Relaxed structures from a DFT study of AlMe3 adsorbed on bare hexagonal La2O3(0001)

They can include metastable forms and reference structures, such as a clean host or a free molecule. Learned potentials proposed many of the starting structures, and made any amorphous part.

A slab (AlC3H9La36O54), relaxed in r2SCAN+rVV10 with the first 45 atoms held:
103
Lattice="11.7859 0 0 -5.893 10.2069 0 0 0 31" pbc="T T F"
O 1.963 1.134 5
O 5.891 1.134 5
O 9.82 1.134 5
O -0.001 4.536 5
O 3.927 4.536 5
O 7.856 4.536 5
O -1.966 7.938 5
O 1.963 7.938 5
O 5.891 7.938 5
La -0.001 2.267 5.603
La 3.928 2.267 5.603
La 7.856 2.267 5.603
La -1.965 5.67 5.603
La 1.963 5.67 5.603
La 5.892 5.67 5.603
La -3.93 9.072 5.603
La -0.001 9.072 5.603
La 3.928 9.072 5.603
O 3.926 0 7.106
O 7.855 0 7.106
O 11.784 0 7.106
O 1.962 3.402 7.106
O 5.891 3.402 7.106
O 9.819 3.402 7.106
O -0.002 6.805 7.106
O 3.926 6.805 7.106
O 7.855 6.805 7.106
La 1.96 1.131 8.585
La 5.888 1.131 8.585
La 9.817 1.131 8.585
La -0.005 4.533 8.585
La 3.924 4.533 8.585
La 7.853 4.533 8.585
La -1.969 7.936 8.585
La 1.96 7.936 8.585
La 5.888 7.936 8.585
O -0.004 2.265 9.241
O 3.924 2.265 9.241
O 7.853 2.265 9.241
O -1.968 5.668 9.241
O 1.96 5.668 9.241
O 5.889 5.668 9.241
O -3.933 9.07 9.241
O -0.004 9.07 9.241
O 3.924 9.07 9.241
O 1.957 1.133 11.042
O 5.889 1.145 11.022
O 9.82 1.133 11.041
O -0.004 4.53 11.042
O 3.919 4.531 11.02
O 7.858 4.531 11.02
O -1.981 7.929 11.021
O 1.972 7.929 11.022
O 5.888 7.942 11.02
La -0.004 2.265 11.674
La 3.932 2.272 11.683
La 7.845 2.272 11.683
La -1.977 5.671 11.682
La 1.969 5.671 11.682
La 5.889 5.668 11.703
La -3.934 9.061 11.683
La -0.004 9.07 11.675
La 3.926 9.061 11.683
O -0.005 6.843 13.139
O -1.932 10.184 13.139
O 1.925 10.184 13.141
O 1.978 3.408 13.175
O 5.889 3.439 13.171
O 9.8 3.409 13.176
O 3.96 6.783 13.172
O 7.819 6.781 13.171
O 5.887 10.185 13.175
La 1.956 1.134 14.637
La 5.889 1.111 14.647
La 9.822 1.134 14.637
La -0.004 4.527 14.636
La -1.95 7.946 14.646
La 1.943 7.946 14.646
La 3.86 4.496 14.702
La 7.918 4.497 14.699
La 5.888 8.011 14.699
O 3.917 2.233 15.218
O 7.86 2.234 15.218
O -0.004 2.265 15.239
O -1.935 5.678 15.216
O 1.929 5.678 15.216
O -3.908 9.092 15.215
O 3.9 9.093 15.217
O -0.004 9.07 15.284
O 5.89 5.668 15.36
Al 5.891 5.671 17.176
H 6.768 8.19 17.449
H 4.171 3.635 17.462
H 7.641 3.654 17.451
H 3.271 5.162 17.451
H 8.515 5.195 17.455
H 4.994 8.182 17.459
C 4.228 4.699 17.727
C 7.565 4.715 17.725
C 5.885 7.597 17.724
H 4.233 4.711 18.824
H 7.557 4.716 18.822
H 5.891 7.587 18.821

A slab (AlC3H9La36O54), relaxed in r2SCAN+rVV10 with the first 45 atoms held:
103
Lattice="11.7859 0 0 -5.893 10.2069 0 0 0 31" pbc="T T F"
O 1.963 1.134 5
O 5.891 1.134 5
O 9.82 1.134 5
O -0.001 4.536 5
O 3.927 4.536 5
O 7.856 4.536 5
O -1.966 7.938 5
O 1.963 7.938 5
O 5.891 7.938 5
La -0.001 2.267 5.603
La 3.928 2.267 5.603
La 7.856 2.267 5.603
La -1.965 5.67 5.603
La 1.963 5.67 5.603
La 5.892 5.67 5.603
La -3.93 9.072 5.603
La -0.001 9.072 5.603
La 3.928 9.072 5.603
O 3.926 0 7.106
O 7.855 0 7.106
O 11.784 0 7.106
O 1.962 3.402 7.106
O 5.891 3.402 7.106
O 9.819 3.402 7.106
O -0.002 6.805 7.106
O 3.926 6.805 7.106
O 7.855 6.805 7.106
La 1.96 1.131 8.585
La 5.888 1.131 8.585
La 9.817 1.131 8.585
La -0.005 4.533 8.585
La 3.924 4.533 8.585
La 7.853 4.533 8.585
La -1.969 7.936 8.585
La 1.96 7.936 8.585
La 5.888 7.936 8.585
O -0.004 2.265 9.241
O 3.924 2.265 9.241
O 7.853 2.265 9.241
O -1.968 5.668 9.241
O 1.96 5.668 9.241
O 5.889 5.668 9.241
O -3.933 9.07 9.241
O -0.004 9.07 9.241
O 3.924 9.07 9.241
O 1.965 1.128 11.021
O 5.889 1.128 11.04
O 9.812 1.129 11.02
O -0.004 4.539 11.021
O 3.913 4.527 11.021
O 7.865 4.527 11.022
O -1.966 7.938 11.041
O 1.957 7.938 11.042
O 5.888 7.949 11.021
La -0.004 2.265 11.703
La 3.916 2.269 11.682
La 7.862 2.268 11.682
La -1.967 5.659 11.681
La 1.959 5.659 11.681
La 5.889 5.669 11.674
La -3.941 9.076 11.682
La -0.004 9.07 11.673
La 3.932 9.076 11.682
O 5.887 3.438 13.141
O 3.96 6.782 13.138
O 7.818 6.784 13.139
O -0.005 0.033 13.171
O 3.908 0.009 13.175
O 7.869 0.009 13.175
O -1.935 3.38 13.173
O 1.929 3.379 13.171
O -0.005 6.783 13.174
La 5.889 1.127 14.637
La 3.942 4.545 14.645
La 7.836 4.544 14.645
La -1.964 7.939 14.635
La 1.955 7.94 14.635
La 5.889 7.918 14.646
La 2.028 1.096 14.699
La 9.751 1.095 14.7
La -0.005 4.61 14.697
O 3.955 2.276 15.219
O 7.821 2.277 15.218
O -1.993 5.691 15.216
O 1.985 5.691 15.214
O -3.925 9.039 15.217
O 3.917 9.039 15.216
O -0.004 9.07 15.237
O 5.889 5.669 15.281
O -0.003 2.267 15.355
Al -0.003 2.267 17.17
H 1.731 0.24 17.454
H 10.047 0.241 17.457
H 2.619 1.776 17.458
H 9.159 1.776 17.461
H -0.886 4.787 17.457
H 0.888 4.781 17.454
C 1.663 1.303 17.724
C 10.115 1.304 17.724
C 0 4.193 17.724
H 1.65 1.308 18.821
H 10.134 1.312 18.821
H 0.002 4.179 18.82

A slab (AlC3H9La36O54), relaxed in r2SCAN+rVV10 with the first 45 atoms held:
103
Lattice="11.7859 0 0 -5.893 10.2069 0 0 0 31" pbc="T T F"
O 1.963 1.134 5
O 5.891 1.134 5
O 9.82 1.134 5
O -0.001 4.536 5
O 3.927 4.536 5
O 7.856 4.536 5
O -1.966 7.938 5
O 1.963 7.938 5
O 5.891 7.938 5
La -0.001 2.267 5.603
La 3.928 2.267 5.603
La 7.856 2.267 5.603
La -1.965 5.67 5.603
La 1.963 5.67 5.603
La 5.892 5.67 5.603
La -3.93 9.072 5.603
La -0.001 9.072 5.603
La 3.928 9.072 5.603
O 3.926 0 7.106
O 7.855 0 7.106
O 11.784 0 7.106
O 1.962 3.402 7.106
O 5.891 3.402 7.106
O 9.819 3.402 7.106
O -0.002 6.805 7.106
O 3.926 6.805 7.106
O 7.855 6.805 7.106
La 1.96 1.131 8.585
La 5.888 1.131 8.585
La 9.817 1.131 8.585
La -0.005 4.533 8.585
La 3.924 4.533 8.585
La 7.853 4.533 8.585
La -1.969 7.936 8.585
La 1.96 7.936 8.585
La 5.888 7.936 8.585
O -0.004 2.265 9.241
O 3.924 2.265 9.241
O 7.853 2.265 9.241
O -1.968 5.668 9.241
O 1.96 5.668 9.241
O 5.889 5.668 9.241
O -3.933 9.07 9.241
O -0.004 9.07 9.241
O 3.924 9.07 9.241
O 1.957 1.133 11.041
O 5.888 1.145 11.021
O 9.82 1.133 11.04
O -0.005 4.53 11.04
O 3.92 4.53 11.019
O 7.859 4.531 11.019
O -1.98 7.928 11.021
O 1.972 7.93 11.022
O 5.888 7.942 11.02
La -0.004 2.265 11.674
La 3.931 2.271 11.683
La 7.845 2.271 11.682
La -1.977 5.671 11.682
La 1.969 5.671 11.682
La 5.889 5.668 11.703
La -3.935 9.06 11.682
La -0.004 9.07 11.675
La 3.926 9.061 11.683
O 0 6.841 13.138
O -1.936 10.181 13.138
O 1.923 10.188 13.138
O 1.976 3.411 13.174
O 5.891 3.438 13.171
O 9.799 3.407 13.174
O 3.957 6.78 13.171
O 7.818 6.784 13.171
O 5.891 10.184 13.174
La 1.954 1.132 14.636
La 5.891 1.111 14.646
La 9.821 1.136 14.636
La -0.003 4.528 14.636
La -1.953 7.947 14.646
La 1.942 7.944 14.645
La 3.86 4.495 14.699
La 7.918 4.497 14.699
La 5.888 8.011 14.699
O 3.917 2.231 15.211
O 7.86 2.235 15.22
O -0.004 2.265 15.237
O -1.936 5.678 15.211
O 1.93 5.677 15.22
O -3.91 9.091 15.22
O 3.898 9.093 15.211
O -0.004 9.07 15.28
O 5.889 5.668 15.357
Al 5.889 5.668 17.173
H 4.18 3.618 17.444
H 8.518 5.214 17.444
H 4.967 8.172 17.444
H 7.652 3.666 17.462
H 3.274 5.142 17.461
H 6.74 8.196 17.462
C 4.235 4.679 17.724
C 7.572 4.731 17.724
C 5.859 7.594 17.724
H 4.249 4.675 18.82
H 7.568 4.745 18.82
H 5.848 7.584 18.82

The free adsorbate (AlC3H9), relaxed in r2SCAN+rVV10:
13
AlC3H9
Al 0.002 0.008 -0.054
C 1.688 -0.977 -0.007
H 1.654 -1.896 -0.598
H 1.913 -1.289 1.019
H 2.544 -0.389 -0.348
C 0 1.962 -0.06
H 0.901 2.391 -0.504
H -0.045 2.338 0.969
H -0.866 2.385 -0.574
C -1.685 -0.974 0.012
H -2.538 -0.397 -0.354
H -1.649 -1.913 -0.548
H -1.919 -1.25 1.047
